Relaxed surfaces of BaCu2Al3 (Cmcm)

Miller indices refer to the conventional cell with roughly a = 10.9 Å, b = 8.2 Å, c = 5.2 Å. A slab's termination, or an adsorbate's site, needn't be the most stable one. Unless it was free, the lattice is the bulk crystal's, which may come from another functional.

A (110) slab (12 Al, 4 Ba and 8 Cu atoms), relaxed in RPBE with the first 12 atoms held:
24
Lattice="5.272 0 0 0 6.8878 0 0 0 28.2009" pbc="T T F"
Al 3.954 2.544 10.926
Al 3.954 6.681 10.907
Al 1.318 3.2 11.86
Al 1.318 5.951 11.879
Cu 0 1.181 12.711
Cu 2.636 1.181 12.711
Ba 3.954 4.594 13.685
Al 1.318 6.734 14.516
Al 3.954 0.925 14.886
Ba 1.318 3.065 15.718
Cu 0 6.478 16.692
Cu 2.636 6.478 16.692
Al 1.318 5.057 8.114
Al 3.954 5.821 8.255
Ba 1.318 1.476 8.761
Cu 2.664 4.569 10.177
Cu 5.244 4.569 10.177
Al 3.954 1.669 17.539
Al 3.954 4.511 17.612
Al 1.318 0.971 18.542
Al 1.318 5.159 18.589
Cu 0.034 3.059 19.15
Cu 2.602 3.059 19.15
Ba 3.954 6.573 20.388

A (110) slab (12 Al, 4 Ba and 8 Cu atoms), relaxed in RPBE with the first 17 atoms held:
24
Lattice="5.272 0 0 0 6.8878 0 0 0 28.2009" pbc="T T F"
Ba 3.954 6.573 6.563
Cu 0.034 3.059 7.801
Cu 2.602 3.059 7.801
Al 1.318 0.971 8.409
Al 1.318 5.159 8.362
Al 3.954 4.511 9.339
Al 3.954 1.669 9.412
Cu 0 6.478 10.259
Cu 2.636 6.478 10.259
Ba 1.318 3.065 11.233
Al 3.954 0.925 12.065
Al 1.318 6.734 12.435
Ba 3.954 4.594 13.266
Cu 0 1.181 14.24
Cu 2.636 1.181 14.24
Al 1.318 3.2 15.091
Al 1.318 5.951 15.072
Al 3.954 2.514 16.011
Al 3.954 6.71 16.082
Cu 2.67 4.566 16.767
Cu 5.238 4.566 16.767
Ba 1.318 1.474 18.193
Al 3.954 5.801 18.706
Al 1.318 5.041 18.826

A (110) slab with H added as an adsorbate (12 Al, 4 Ba, 8 Cu and 1 H atoms), relaxed in RPBE with the first 17 atoms held:
25
Lattice="5.272 0 0 0 6.8878 0 0 0 28.2009" pbc="T T F"
Ba 3.954 6.573 6.563
Cu 0.034 3.059 7.801
Cu 2.602 3.059 7.801
Al 1.318 0.971 8.409
Al 1.318 5.159 8.362
Al 3.954 4.511 9.339
Al 3.954 1.669 9.412
Cu 0 6.478 10.259
Cu 2.636 6.478 10.259
Ba 1.318 3.065 11.233
Al 3.954 0.925 12.065
Al 1.318 6.734 12.435
Ba 3.954 4.594 13.266
Cu 0 1.181 14.24
Cu 2.636 1.181 14.24
Al 1.318 3.2 15.091
Al 1.318 5.951 15.072
Al 3.954 2.516 16.042
Al 3.954 6.704 16.075
Cu 2.65 4.565 16.747
Cu 5.258 4.565 16.747
Ba 1.318 1.229 18.197
Al 3.954 5.624 18.677
Al 1.318 4.727 18.93
H 1.318 3.337 19.838

A (110) slab with H added as an adsorbate (12 Al, 4 Ba, 8 Cu and 1 H atoms), relaxed in RPBE with the first 17 atoms held:
25
Lattice="5.272 0 0 0 6.8878 0 0 0 28.2009" pbc="T T F"
Al 1.318 5.057 6.864
Al 3.954 5.821 7.005
Ba 1.318 1.476 7.511
Cu 2.664 4.569 8.927
Cu 5.244 4.569 8.927
Al 3.954 2.544 9.676
Al 3.954 6.681 9.657
Al 1.318 3.2 10.61
Al 1.318 5.951 10.629
Cu 0 1.181 11.461
Cu 2.636 1.181 11.461
Ba 3.954 4.594 12.435
Al 1.318 6.734 13.266
Al 3.954 0.925 13.636
Ba 1.318 3.065 14.468
Cu 0 6.478 15.442
Cu 2.636 6.478 15.442
Al 3.955 1.715 16.207
Al 3.954 4.51 16.335
Al 1.318 0.987 17.264
Al 1.318 5.15 17.366
Cu 2.65 3.041 18.019
Cu 5.257 3.04 18.019
H 3.955 2.811 19.137
Ba 3.957 6.675 19.095

A (110) slab with H added as an adsorbate (12 Al, 4 Ba, 8 Cu and 1 H atoms), relaxed in RPBE with the first 17 atoms held:
25
Lattice="5.272 0 0 0 6.8878 0 0 0 28.2009" pbc="T T F"
Ba 3.954 6.573 6.563
Cu 0.034 3.059 7.801
Cu 2.602 3.059 7.801
Al 1.318 0.971 8.409
Al 1.318 5.159 8.362
Al 3.954 4.511 9.339
Al 3.954 1.669 9.412
Cu 0 6.478 10.259
Cu 2.636 6.478 10.259
Ba 1.318 3.065 11.233
Al 3.954 0.925 12.065
Al 1.318 6.734 12.435
Ba 3.954 4.594 13.266
Cu 0 1.181 14.24
Cu 2.636 1.181 14.24
Al 1.318 3.2 15.091
Al 1.318 5.951 15.072
Al 3.954 6.694 16.039
Al 3.954 2.494 16.056
Cu 2.661 4.59 16.747
Cu 5.247 4.59 16.747
Ba 1.318 1.129 18.202
Al 1.318 4.634 18.849
Al 3.954 5.467 18.758
H 3.954 0.141 19.377
